Relaxed structures from a DFT study of an O vacancy near the interface of amorphous HfO2 on amorphous SiO2

They can include metastable forms and reference structures, such as a clean host or a free molecule. Learned potentials proposed many of the starting structures, and made any amorphous part.

A periodic cell (Hf40O149Si35, charge -1, net moment 1 μB), relaxed in r2SCAN:
224
Lattice="11 0 0 0 11 0 0 0 24.3671" pbc="T T T"
O 7.032 3.704 0.055
Si 7.983 2.386 0.193
Hf 8.039 7.37 0.162
Hf 3.333 10.787 0.208
O 1.207 3.259 0.554
O 0.819 8.747 0.603
O 6.998 1.283 0.918
Hf 4.331 7.609 0.882
O 9.298 2.815 1.079
O 1.646 0.288 1.237
Hf 10.591 4.616 1.167
O 6.243 8.041 1.189
O 9.031 8.743 1.392
Hf 10.816 10.446 1.401
O 8.716 5.856 1.509
Hf 7.252 10.12 1.466
O 3.496 9.316 1.845
O 3.978 0.928 1.863
O 8.983 0.172 1.966
Hf 2.21 2.105 2.082
O 0.667 5.863 2.274
O 4.146 3.412 2.527
O 3.442 6.728 2.451
Hf 5.639 1.991 2.712
O 0.137 1.35 2.861
O 5.835 10.832 2.924
O 7.371 3.037 2.977
O 0.189 9.166 3.004
Hf 9.234 1.9 3.122
O 9.817 4.133 3.225
Hf 1.619 7.648 3.203
Hf 7.907 4.996 3.257
O 7.521 9.154 3.285
O 1.471 3.434 3.415
Hf 9.32 8.308 3.405
Hf 3.729 10.472 3.494
O 5.99 5.532 3.639
Hf 4.025 5.128 3.68
O 2.519 1.003 3.915
Hf 0.396 4.989 4.335
O 8.36 6.699 4.342
O 8.189 0.607 4.365
O 10.923 7.117 4.374
O 2.769 8.773 4.424
O 5.348 1.731 4.638
O 2.195 5.997 4.568
Hf 6.675 10.119 4.854
Hf 1.135 1.97 5.039
O 10.027 2.34 5.157
O 4.686 10.203 5.213
O 3.888 3.916 5.31
O 9.272 9.124 5.295
O 7.674 4.458 5.461
O 6.159 8.192 5.459
O 4.486 6.318 5.565
O 0.302 0.173 5.769
O 1.294 3.894 5.82
Hf 6.551 6.244 5.76
O 10.197 5.321 6.021
Hf 9.213 0.328 6.089
Hf 4.126 8.4 6.138
Hf 9.862 7.33 6.198
Hf 4.478 2.255 6.374
O 2.446 1.686 6.631
Hf 9.123 3.623 6.611
Hf 2.766 5.181 6.583
O 7.286 10.674 6.693
O 8.397 1.841 7.125
O 8.095 6.855 7.064
O 0.478 8.048 7.115
O 3.147 7.055 7.413
O 2.764 9.742 7.353
Hf 0.802 10.095 7.363
O 4.887 0.612 7.525
O 5.952 2.937 7.61
O 9.76 10.305 7.795
O 3.454 3.736 7.935
O 5.089 8.774 7.892
O 10.993 3.106 7.979
O 1.274 5.527 8.02
O 5.883 5.843 8.021
Hf 6.787 0.993 8.258
Hf 1.811 2.269 8.516
O 8.807 4.301 8.501
O 0.828 0.541 8.743
Hf 1.71 7.431 8.785
Hf 7.842 6.116 8.947
Hf 4.022 10.389 8.954
Hf 5.124 4.074 9.242
Hf 10.847 4.673 9.243
O 9.839 6.543 9.291
Hf 4.958 7.443 9.379
O 3.322 1.307 9.503
O 0.473 8.944 9.543
O 8.444 1.375 9.625
O 6.011 10.557 9.584
O 3.224 8.512 9.671
O 7.011 7.697 9.779
Hf 9.904 10.838 9.785
O 3.863 5.833 9.923
O 5.951 2.304 10.085
O 6.861 4.758 10.193
O 1.4 3.554 10.26
O 1.151 6.274 10.482
Hf 7.981 3.06 10.605
O 9.872 3.797 10.924
Hf 10.518 7.697 10.945
Hf 7.203 9.476 10.891
O 3.978 3.686 11.023
O 9.267 9.293 10.963
O 10.713 0.965 11.173
O 5.205 8.414 11.296
O 3.898 10.633 11.303
Hf 4.228 1.706 11.378
Hf 2.635 5.128 11.475
Hf 0.291 2.641 11.873
O 9.055 6.651 11.908
O 7.342 0.046 12.039
Si 4.294 9.379 12.241
O 2.379 1.884 12.335
O 7.839 2.57 12.479
O 0.53 7.761 12.624
O 5.43 1.65 12.93
Si 7.003 1.279 13.009
O 1.07 4.388 12.996
O 3.568 6.021 12.982
O 7.421 8.352 12.999
O 3.065 8.745 13.09
Si 8.476 7.124 13.312
O 5.324 9.867 13.435
Si 1.849 1.424 13.828
O 0.34 1.96 13.777
O 1.925 10.849 14.024
O 7.734 5.939 14.129
Si 0.173 7.565 14.173
Si 6.345 8.848 14.182
O 9.661 4.231 14.304
Si 4.435 6.203 14.332
O 9.568 7.801 14.318
Si 0.275 4.56 14.448
O 5.491 7.459 14.378
Si 2.377 9.375 14.422
O 7.488 0.873 14.504
O 5.121 4.741 14.58
O 0.502 6.119 14.784
O 2.812 2.105 14.915
O 1.074 8.619 14.988
Si 8.399 4.849 15.13
Si 7.574 10.655 15.549
O 3.437 9.39 15.649
O 7.234 3.865 15.719
O 3.59 6.462 15.717
O 0.68 3.817 15.828
Si 5.617 3.986 15.93
O 4.964 2.532 16.231
O 9.061 10.761 16.27
Si 3.442 2.018 16.393
O 9.014 5.611 16.42
O 6.536 10.992 16.744
O 0.238 1.336 16.791
O 3.304 0.555 17.035
Si 0.863 2.84 17.09
O 5.054 4.857 17.2
Si 4.33 6.319 17.157
Si 3.371 9.966 17.151
O 5.603 7.309 17.345
Si 9.93 0.555 17.402
O 2.463 2.871 17.368
Si 8.966 5.695 18.02
O 4.694 9.651 17.989
O 2.266 9.195 18.052
Si 6.143 10.299 18.126
O 9.072 1.707 18.198
O 3.276 6.697 18.321
O 0.134 3.322 18.461
O 10.311 6.413 18.53
O 7.106 9.062 18.535
O 7.772 6.569 18.58
Si 6.538 7.543 18.645
O 10.365 10.524 18.58
O 8.705 4.242 18.662
Si 9.643 2.996 19.019
Si 2.61 7.978 19.088
O 6.13 0.38 19.296
O 1.263 7.507 19.768
Si 10.717 7.16 19.898
O 5.811 7.229 20.05
Si 9.916 10.154 20.098
O 9.912 8.541 20.199
O 3.563 8.476 20.319
O 8.452 10.736 20.45
Si 7.037 0.483 20.613
O 9.627 2.805 20.641
O 7.169 2.061 20.849
O 10.489 6.134 21.134
Si 4.659 7.59 21.125
O 10.927 10.851 21.164
Si 8.341 2.831 21.638
O 3.896 6.268 21.662
O 6.248 10.834 21.852
O 7.808 4.314 21.983
O 5.382 8.421 22.331
Si 0.419 0.321 22.631
O 0.969 1.867 22.584
O 5.201 4.243 22.637
O 1.015 7.526 22.65
Si 10.654 6.586 22.685
O 2.58 4.112 22.756
Si 3.862 5.143 22.848
Si 6.131 9.71 22.982
O 1.728 10.29 22.958
O 8.546 2.046 23.056
Si 6.69 4.64 23.129
O 9.408 7.463 23.144
Si 1.966 2.796 23.494
O 6.793 6.167 23.548
Si 1.584 8.697 23.574
O 10.762 5.342 23.721
O 10.438 0.021 23.848
O 3.185 8.628 23.844
O 7.51 9.367 23.756
O 3.119 1.795 24.035
O 3.924 5.929 24.249
O 5.284 10.325 24.236

A periodic cell (Hf40O149Si35), relaxed in r2SCAN:
224
Lattice="11 0 0 0 11 0 0 0 24.3671" pbc="T T T"
O 7.064 3.645 0.109
Hf 7.993 7.363 0.131
Si 8.062 2.359 0.211
Hf 3.272 10.75 0.286
O 0.842 8.608 0.501
O 1.155 3.298 0.553
O 7.11 1.212 0.933
Hf 4.322 7.557 0.908
O 9.358 2.808 1.107
Hf 10.595 4.667 1.137
O 6.223 8.077 1.194
Hf 10.814 10.234 1.197
O 1.511 0.295 1.32
O 9.047 8.728 1.355
O 8.688 5.846 1.463
Hf 7.335 10.105 1.477
O 3.974 0.866 1.895
O 3.43 9.282 1.873
O 9.185 0.172 1.991
Hf 2.286 2.199 2.085
O 0.601 5.971 2.256
O 4.322 3.323 2.429
O 3.431 6.703 2.49
Hf 5.73 1.914 2.7
O 0.213 9.118 2.946
O 5.857 10.759 2.893
O 7.459 2.963 2.991
O 0.347 1.85 3.088
Hf 9.319 1.912 3.13
O 1.98 3.898 3.192
O 9.851 4.162 3.225
Hf 7.879 4.963 3.19
Hf 1.654 7.657 3.232
O 7.59 9.14 3.274
Hf 9.367 8.266 3.403
Hf 3.723 10.48 3.519
Hf 3.872 4.963 3.598
O 5.959 5.434 3.597
O 2.592 1.084 3.958
O 8.216 0.568 4.338
Hf 0.432 5.016 4.275
O 8.345 6.649 4.29
O 10.924 7.108 4.413
O 2.744 8.815 4.475
O 5.396 1.661 4.627
O 2.183 6.059 4.655
Hf 6.692 10.084 4.829
Hf 1.103 1.882 5.081
O 9.98 2.264 5.22
O 4.705 10.176 5.216
O 3.928 3.888 5.327
O 9.285 9.06 5.301
O 7.657 4.405 5.419
O 6.161 8.161 5.405
Hf 6.52 6.195 5.625
O 4.481 6.297 5.572
O 0.295 0.106 5.734
O 1.304 3.821 5.687
O 10.215 5.267 6.006
Hf 9.19 0.319 6.092
Hf 4.136 8.355 6.12
Hf 9.839 7.264 6.215
Hf 4.466 2.184 6.331
Hf 9.089 3.607 6.559
Hf 2.779 5.159 6.565
O 2.463 1.611 6.656
O 7.293 10.635 6.678
O 8.045 6.746 7.025
O 0.47 7.987 7.135
O 8.366 1.82 7.157
Hf 0.81 10.018 7.312
O 2.77 9.689 7.37
O 4.894 0.545 7.533
O 3.181 7.003 7.454
O 5.924 2.877 7.58
O 9.776 10.284 7.783
O 3.431 3.676 7.932
O 5.098 8.717 7.878
O 0.044 3.042 7.966
O 1.28 5.48 8.01
O 5.827 5.749 8.08
Hf 6.767 0.97 8.228
Hf 1.851 2.226 8.524
O 8.817 4.22 8.483
O 0.864 0.464 8.717
Hf 1.711 7.378 8.795
Hf 7.804 6.018 8.916
Hf 4.045 10.311 8.949
Hf 5.119 4 9.221
Hf 10.845 4.611 9.217
O 9.803 6.478 9.255
Hf 4.93 7.349 9.334
O 3.341 1.232 9.511
O 0.464 8.926 9.546
O 8.453 1.131 9.635
O 6.113 10.413 9.565
O 3.222 8.462 9.675
Hf 10.069 10.822 9.746
O 6.964 7.581 9.794
O 3.803 5.772 9.908
O 5.983 2.189 10.032
O 6.886 4.626 10.182
O 1.408 3.515 10.264
O 1.094 6.253 10.497
Hf 7.998 2.928 10.554
O 9.092 9.251 10.648
O 9.87 3.692 10.883
Hf 10.454 7.673 10.888
O 4.004 3.622 11.006
Hf 7.077 9.33 10.979
O 10.831 0.883 11.176
O 5.173 8.314 11.324
O 3.93 10.557 11.287
Hf 4.213 1.647 11.383
Hf 2.628 5.062 11.448
Hf 0.298 2.602 11.891
O 9.042 6.652 11.933
O 7.348 10.938 12.043
O 2.392 1.847 12.339
Si 4.258 9.304 12.255
O 7.866 2.467 12.425
O 0.403 7.965 12.575
O 5.448 1.585 12.9
O 3.558 5.971 12.941
Si 7.013 1.196 12.983
O 1.074 4.342 12.957
O 7.371 8.291 13.007
O 3.041 8.694 13.128
Si 8.464 7.098 13.348
O 5.308 9.802 13.427
Si 1.875 1.411 13.848
O 0.348 1.893 13.772
Si 0.13 7.647 14.126
O 2.042 10.85 14.081
O 9.659 4.182 14.207
O 7.745 5.911 14.171
Si 6.306 8.788 14.22
Si 4.396 6.138 14.31
O 9.524 7.838 14.343
Si 0.258 4.581 14.387
O 5.459 7.395 14.396
O 7.486 0.819 14.482
Si 2.409 9.353 14.481
O 5.093 4.682 14.554
O 0.466 6.158 14.614
O 2.805 2.183 14.9
O 1.061 8.634 14.991
Si 8.413 4.758 15.101
Si 7.54 10.619 15.549
O 7.216 3.807 15.683
O 3.501 6.387 15.662
O 3.47 9.331 15.711
O 0.683 3.885 15.777
Si 5.602 3.969 15.924
O 4.914 2.542 16.298
O 8.999 10.781 16.302
Si 3.378 2.036 16.401
O 9.132 5.404 16.394
O 0.157 1.423 16.749
O 6.432 10.922 16.678
O 3.139 0.547 16.954
Si 0.804 2.914 17.057
Si 4.218 6.304 17.119
O 5.101 4.931 17.154
Si 3.336 9.977 17.196
Si 9.885 0.617 17.393
O 2.399 2.897 17.368
O 5.319 7.473 17.371
Si 8.877 5.685 17.955
O 2.256 9.114 18.043
Si 6.117 10.358 18.141
O 9.033 1.764 18.205
O 7.575 6.561 18.152
O 4.603 9.879 18.163
O 3.12 6.547 18.279
O 0.049 3.433 18.401
O 10.138 6.505 18.506
O 10.37 10.575 18.538
Si 6.418 7.551 18.562
O 7.009 9.065 18.551
O 8.611 4.308 18.752
Si 9.591 3.063 19.021
Si 2.555 7.87 19.06
O 6.318 0.512 19.213
O 1.188 7.46 19.736
Si 10.631 7.185 19.872
O 5.843 7.123 20.013
Si 9.97 10.2 20.063
O 9.888 8.593 20.187
O 3.555 8.32 20.271
O 8.555 10.833 20.493
Si 7.107 0.52 20.603
O 9.637 2.839 20.64
O 7.176 2.082 20.95
O 10.379 6.152 21.098
Si 4.688 7.5 21.094
O 0.078 10.845 21.063
Si 8.384 2.85 21.675
O 3.953 6.187 21.689
O 6.265 10.76 21.735
O 7.839 4.321 22.057
O 5.399 8.377 22.276
O 1 7.512 22.533
Si 0.48 0.277 22.561
O 1.005 1.825 22.598
Si 10.616 6.601 22.638
O 5.214 4.156 22.708
O 2.592 4.069 22.771
Si 3.885 5.08 22.883
Si 6.079 9.71 22.924
O 1.781 10.251 22.959
O 8.644 2.057 23.082
O 9.383 7.484 23.137
Si 6.694 4.585 23.188
Si 1.936 2.792 23.534
Si 1.639 8.62 23.486
O 6.745 6.119 23.605
O 10.753 5.368 23.682
O 10.425 10.899 23.695
O 3.21 8.537 23.842
O 7.438 9.389 23.77
O 5.154 10.387 24.077
O 3.048 1.819 24.207
O 3.928 5.867 24.29

A periodic cell (Hf40O149Si35), relaxed in r2SCAN:
224
Lattice="11 0 0 0 11 0 0 0 24.3671" pbc="T T T"
O 7.043 3.707 0.114
Si 8.004 2.395 0.222
Hf 8.024 7.384 0.162
Hf 3.316 10.768 0.234
O 1.189 3.281 0.576
O 0.804 8.718 0.571
O 7.021 1.276 0.935
Hf 4.331 7.594 0.896
O 9.315 2.825 1.115
Hf 10.602 4.636 1.177
O 6.235 8.073 1.206
O 1.616 0.276 1.278
O 9.037 8.754 1.385
Hf 10.809 10.385 1.355
O 8.716 5.88 1.528
Hf 7.265 10.121 1.465
O 3.985 0.906 1.877
O 3.471 9.301 1.866
O 9.023 0.174 1.973
Hf 2.224 2.109 2.078
O 0.667 5.887 2.296
O 4.176 3.398 2.525
O 3.45 6.719 2.48
Hf 5.657 1.977 2.706
O 0.183 1.45 2.944
O 5.848 10.814 2.925
O 7.384 3.027 2.995
O 0.195 9.141 2.994
Hf 9.254 1.901 3.126
O 9.828 4.148 3.249
Hf 7.907 4.989 3.243
Hf 1.635 7.648 3.225
O 7.543 9.145 3.283
O 1.552 3.494 3.421
Hf 9.331 8.284 3.402
Hf 3.739 10.472 3.505
Hf 4.011 5.096 3.685
O 5.984 5.514 3.651
O 2.554 1.019 3.93
Hf 0.403 5.005 4.348
O 8.191 0.599 4.364
O 8.358 6.681 4.358
O 10.928 7.119 4.409
O 2.759 8.783 4.463
O 5.357 1.707 4.635
O 2.203 6.004 4.604
Hf 6.693 10.098 4.847
Hf 1.13 1.989 5
O 10.01 2.334 5.188
O 4.704 10.186 5.221
O 3.888 3.898 5.332
O 9.27 9.108 5.295
O 7.664 4.438 5.466
O 6.166 8.175 5.453
O 4.491 6.3 5.591
O 0.297 0.168 5.684
Hf 6.552 6.227 5.739
O 1.284 3.89 5.838
O 10.195 5.318 6.047
Hf 9.212 0.347 6.081
Hf 4.137 8.378 6.136
Hf 9.84 7.325 6.216
Hf 4.459 2.212 6.348
O 2.436 1.65 6.622
Hf 9.112 3.626 6.595
Hf 2.765 5.169 6.6
O 7.308 10.655 6.698
O 8.075 6.819 7.085
O 0.471 8.051 7.137
O 8.384 1.842 7.153
Hf 0.844 10.092 7.235
O 3.149 7.041 7.444
O 2.792 9.721 7.362
O 4.894 0.569 7.539
O 5.93 2.899 7.591
O 9.814 10.307 7.76
O 3.437 3.696 7.947
O 5.098 8.735 7.897
O 0.014 3.064 8.015
O 1.272 5.522 8.054
O 5.858 5.785 8.059
Hf 6.779 0.985 8.228
Hf 1.841 2.258 8.509
O 8.812 4.252 8.508
O 0.89 0.479 8.687
Hf 1.692 7.432 8.803
Hf 7.818 6.051 8.961
Hf 4.044 10.344 8.958
Hf 5.131 4.019 9.238
Hf 10.845 4.642 9.255
O 9.806 6.501 9.312
Hf 4.93 7.383 9.361
O 3.332 1.268 9.513
O 8.456 1.138 9.635
O 0.452 8.956 9.595
O 6.11 10.439 9.576
O 3.217 8.491 9.682
Hf 10.1 10.815 9.73
O 6.957 7.603 9.831
O 3.828 5.788 9.913
O 5.983 2.212 10.045
O 6.885 4.646 10.196
O 1.413 3.548 10.278
O 1.11 6.299 10.527
Hf 7.999 2.933 10.561
O 9.089 9.278 10.665
O 9.865 3.713 10.907
Hf 10.457 7.7 10.933
O 4.006 3.648 11.015
Hf 7.079 9.366 10.998
O 10.852 0.914 11.137
O 5.167 8.349 11.342
O 3.922 10.587 11.296
Hf 4.207 1.675 11.393
Hf 2.629 5.092 11.457
Hf 0.301 2.621 11.895
O 9.032 6.689 11.974
O 7.334 10.967 12.066
Si 4.249 9.338 12.27
O 2.39 1.872 12.355
O 7.862 2.488 12.435
O 0.399 7.988 12.62
O 5.439 1.619 12.915
Si 7.003 1.228 13.005
O 1.06 4.364 12.974
O 3.552 5.997 12.955
O 7.365 8.333 13.042
O 3.03 8.722 13.136
Si 8.453 7.136 13.388
O 5.293 9.839 13.446
O 0.333 1.904 13.772
Si 1.863 1.432 13.86
O 2.024 10.871 14.093
O 9.639 4.213 14.23
O 7.733 5.953 14.215
Si 0.122 7.665 14.168
Si 6.288 8.827 14.245
Si 4.386 6.17 14.327
Si 0.241 4.598 14.405
O 5.442 7.431 14.409
O 9.518 7.868 14.385
O 7.477 0.85 14.505
Si 2.398 9.375 14.493
O 5.086 4.716 14.575
O 0.455 6.173 14.647
O 2.786 2.206 14.916
O 1.062 8.651 15.026
Si 8.403 4.792 15.135
Si 7.525 10.657 15.581
O 7.202 3.844 15.716
O 3.488 6.418 15.678
O 3.465 9.36 15.717
O 0.658 3.883 15.79
Si 5.587 4.002 15.947
O 4.897 2.574 16.31
O 8.986 10.797 16.335
Si 3.363 2.065 16.416
O 9.132 5.428 16.429
O 6.427 10.987 16.715
O 0.143 1.427 16.789
O 3.135 0.575 16.969
Si 0.783 2.925 17.078
Si 4.202 6.336 17.137
O 5.072 4.955 17.179
Si 3.32 10.004 17.2
Si 9.865 0.629 17.435
O 2.38 2.919 17.386
O 5.319 7.49 17.377
Si 8.874 5.708 17.989
O 2.232 9.155 18.049
O 9.007 1.784 18.228
O 7.576 6.593 18.178
O 4.591 9.881 18.156
Si 6.095 10.387 18.16
O 3.104 6.596 18.294
O 0.028 3.45 18.42
O 7.003 9.099 18.549
O 10.135 6.52 18.555
Si 6.414 7.583 18.57
O 10.334 10.598 18.599
O 8.595 4.331 18.781
Si 9.571 3.082 19.044
Si 2.539 7.92 19.075
O 6.243 0.518 19.265
O 1.177 7.521 19.769
Si 10.627 7.208 19.918
O 5.834 7.171 20.023
Si 9.915 10.212 20.119
O 9.859 8.602 20.238
O 3.548 8.375 20.275
O 8.48 10.823 20.519
Si 7.052 0.546 20.642
O 9.617 2.85 20.662
O 7.148 2.113 20.953
O 10.422 6.159 21.14
Si 4.67 7.541 21.096
O 10.98 10.871 21.152
Si 8.356 2.875 21.688
O 3.928 6.225 21.671
O 6.219 10.818 21.807
O 7.829 4.355 22.057
O 5.375 8.408 22.291
Si 0.441 0.323 22.628
O 0.981 1.869 22.607
O 1.012 7.52 22.623
O 5.207 4.212 22.697
Si 10.641 6.595 22.687
O 2.583 4.103 22.775
Si 3.871 5.123 22.871
Si 6.105 9.707 22.951
O 1.747 10.288 22.971
O 8.591 2.078 23.096
Si 6.686 4.64 23.186
O 9.404 7.476 23.166
Si 1.955 2.807 23.524
O 6.752 6.17 23.609
Si 1.593 8.68 23.554
O 10.761 5.355 23.729
O 7.481 9.372 23.749
O 10.439 0.002 23.824
O 3.185 8.606 23.859
O 3.084 1.811 24.127
O 5.25 10.336 24.195
O 3.912 5.919 24.271

A periodic cell (Hf40O149Si35, charge +1, net moment 1 μB), relaxed in r2SCAN:
224
Lattice="11 0 0 0 11 0 0 0 24.3671" pbc="T T T"
O 7.028 3.697 0.076
Hf 8.018 7.396 0.112
Si 7.985 2.382 0.185
Hf 3.343 10.777 0.222
O 1.165 3.294 0.579
O 0.853 8.721 0.608
O 7.017 1.266 0.919
Hf 4.325 7.582 0.902
O 9.3 2.814 1.072
Hf 10.569 4.645 1.135
O 6.227 8.089 1.158
O 1.627 0.281 1.272
O 9.033 8.729 1.371
Hf 10.827 10.399 1.38
O 8.69 5.872 1.48
Hf 7.273 10.122 1.458
O 3.526 9.323 1.827
O 3.987 0.908 1.869
O 9.017 0.158 1.969
Hf 2.225 2.118 2.066
O 0.631 5.879 2.277
O 4.142 3.389 2.522
O 3.417 6.731 2.488
Hf 5.641 1.972 2.703
O 0.154 1.415 2.93
O 5.841 10.816 2.917
O 7.364 3.026 2.966
O 0.167 9.137 3.007
Hf 9.228 1.895 3.104
O 9.793 4.142 3.212
Hf 7.875 4.986 3.192
Hf 1.588 7.625 3.217
O 7.52 9.131 3.268
O 1.516 3.48 3.416
Hf 9.305 8.273 3.389
Hf 3.721 10.47 3.489
O 5.947 5.507 3.62
Hf 3.969 5.09 3.673
O 2.537 1.02 3.917
Hf 0.36 4.98 4.336
O 8.316 6.663 4.329
O 8.163 0.594 4.351
O 10.883 7.097 4.401
O 2.736 8.778 4.427
O 5.337 1.707 4.631
O 2.156 5.989 4.597
Hf 6.667 10.087 4.832
Hf 1.099 1.972 4.983
O 9.973 2.334 5.167
O 4.677 10.181 5.208
O 3.858 3.893 5.328
O 9.231 9.089 5.295
O 7.613 4.419 5.439
O 6.124 8.167 5.431
O 4.446 6.296 5.57
O 0.259 0.159 5.688
Hf 6.51 6.215 5.684
O 1.247 3.871 5.832
O 10.151 5.294 6.037
Hf 9.177 0.338 6.07
Hf 4.092 8.372 6.11
Hf 9.791 7.302 6.205
Hf 4.426 2.2 6.336
O 2.402 1.631 6.612
Hf 9.05 3.613 6.569
Hf 2.723 5.155 6.59
O 7.274 10.639 6.688
O 8.347 1.824 7.147
O 8.017 6.783 7.058
O 0.419 8.033 7.137
Hf 0.791 10.076 7.238
O 2.745 9.719 7.325
O 4.864 0.552 7.529
O 3.114 7.026 7.451
O 5.894 2.873 7.598
O 9.771 10.316 7.769
O 3.392 3.683 7.937
O 5.049 8.741 7.88
O 10.968 3.035 8.015
O 1.222 5.494 8.052
O 5.785 5.754 8.059
Hf 6.748 0.958 8.217
Hf 1.796 2.239 8.484
O 8.755 4.216 8.502
O 0.864 0.451 8.713
Hf 1.626 7.402 8.803
Hf 7.743 6.019 8.935
Hf 3.986 10.33 8.92
Hf 5.081 3.99 9.227
Hf 10.779 4.614 9.243
O 9.729 6.469 9.289
Hf 4.851 7.349 9.307
O 3.304 1.275 9.492
O 8.41 1.121 9.646
O 0.375 8.927 9.601
O 6.07 10.429 9.599
O 3.142 8.484 9.655
Hf 10.06 10.789 9.745
O 6.888 7.575 9.811
O 3.744 5.777 9.92
O 5.944 2.183 10.061
O 6.835 4.618 10.192
O 1.347 3.511 10.287
O 1.017 6.268 10.519
Hf 7.957 2.914 10.553
O 8.998 9.254 10.638
O 9.815 3.688 10.918
Hf 10.35 7.667 10.905
O 3.963 3.614 10.983
Hf 6.994 9.319 10.99
O 10.78 0.875 11.196
O 3.843 10.568 11.231
O 5.068 8.292 11.276
Hf 4.172 1.651 11.362
Hf 2.528 5.017 11.406
Hf 0.246 2.596 11.918
O 8.926 6.671 11.983
Si 4.096 9.271 12.154
O 7.334 10.847 12.191
O 2.37 1.908 12.362
O 7.832 2.416 12.44
O 0.259 7.995 12.596
O 5.396 1.525 12.922
Si 6.956 1.171 12.984
O 0.981 4.353 12.962
O 2.83 8.675 12.965
O 3.34 5.726 13.053
O 7.198 8.227 13.076
Si 8.35 7.091 13.405
O 5.122 9.698 13.38
O 0.351 1.964 13.844
Si 1.873 1.458 13.872
O 1.934 10.876 13.987
Si 10.997 7.668 14.14
O 7.714 5.866 14.25
O 5.197 7.144 14.221
Si 5.955 8.545 14.155
O 9.679 4.125 14.332
Si 2.249 9.361 14.332
Si 0.267 4.595 14.432
Si 4.221 5.865 14.373
O 9.396 7.871 14.39
O 7.407 0.863 14.578
O 5.06 4.49 14.618
O 0.371 6.189 14.62
O 2.863 2.133 14.943
O 0.93 8.686 14.968
Si 8.447 4.76 15.182
O 3.375 9.322 15.485
Si 8.147 0.385 15.837
O 7.293 3.747 15.758
O 3.469 6.17 15.797
O 0.822 4.012 15.852
Si 5.671 3.853 15.978
O 9.682 0.528 16.092
O 5.087 2.364 16.296
Si 3.502 2.006 16.419
O 9.175 5.453 16.441
Si 3.536 9.97 16.946
O 3.189 0.54 17.007
O 0.708 1.633 17.069
O 7.49 10.72 17.069
Si 1.144 3.206 17.209
O 5.175 4.787 17.225
Si 4.218 6.116 17.238
O 5.109 9.95 17.211
O 2.758 3.118 17.36
Si 10.378 0.903 17.555
O 5.285 7.308 17.552
Si 9.019 5.814 17.993
O 2.693 9.085 17.986
Si 6.338 10.26 18.137
O 7.678 6.63 18.191
O 9.432 1.989 18.305
O 3.094 6.398 18.377
O 10.29 6.678 18.459
O 10.548 10.643 18.537
O 0.373 3.713 18.564
Si 6.405 7.39 18.727
O 8.864 4.472 18.868
O 6.821 8.944 18.901
Si 2.735 7.857 19.046
O 6.152 0.439 19.197
Si 9.905 3.297 19.174
O 1.309 7.728 19.73
Si 10.774 7.311 19.861
Si 10.001 10.269 20.046
O 5.919 6.819 20.16
O 3.813 8.316 20.172
O 9.946 8.67 20.178
O 8.518 10.858 20.22
Si 7.102 0.565 20.51
O 7.301 2.135 20.745
O 9.783 2.979 20.766
O 10.54 6.226 21.048
Si 4.782 7.451 21.147
O 10.959 10.948 21.153
Si 8.405 2.897 21.646
O 3.874 6.277 21.772
O 6.382 10.861 21.753
O 7.812 4.348 22.017
O 5.49 8.431 22.236
Si 0.443 0.328 22.648
O 0.981 1.871 22.623
Si 10.646 6.609 22.633
O 1.002 7.554 22.628
O 5.192 4.218 22.659
O 2.564 4.112 22.784
Si 3.858 5.114 22.914
Si 6.167 9.758 22.897
O 8.539 2.055 23.041
O 1.75 10.287 22.97
O 9.37 7.456 23.075
Si 6.675 4.636 23.153
Si 1.943 2.818 23.539
O 6.742 6.166 23.577
Si 1.612 8.684 23.572
O 10.747 5.364 23.675
O 3.212 8.587 23.835
O 7.506 9.411 23.75
O 10.44 10.985 23.834
O 5.242 10.411 24.064
O 3.079 1.839 24.152
O 3.927 5.863 24.335
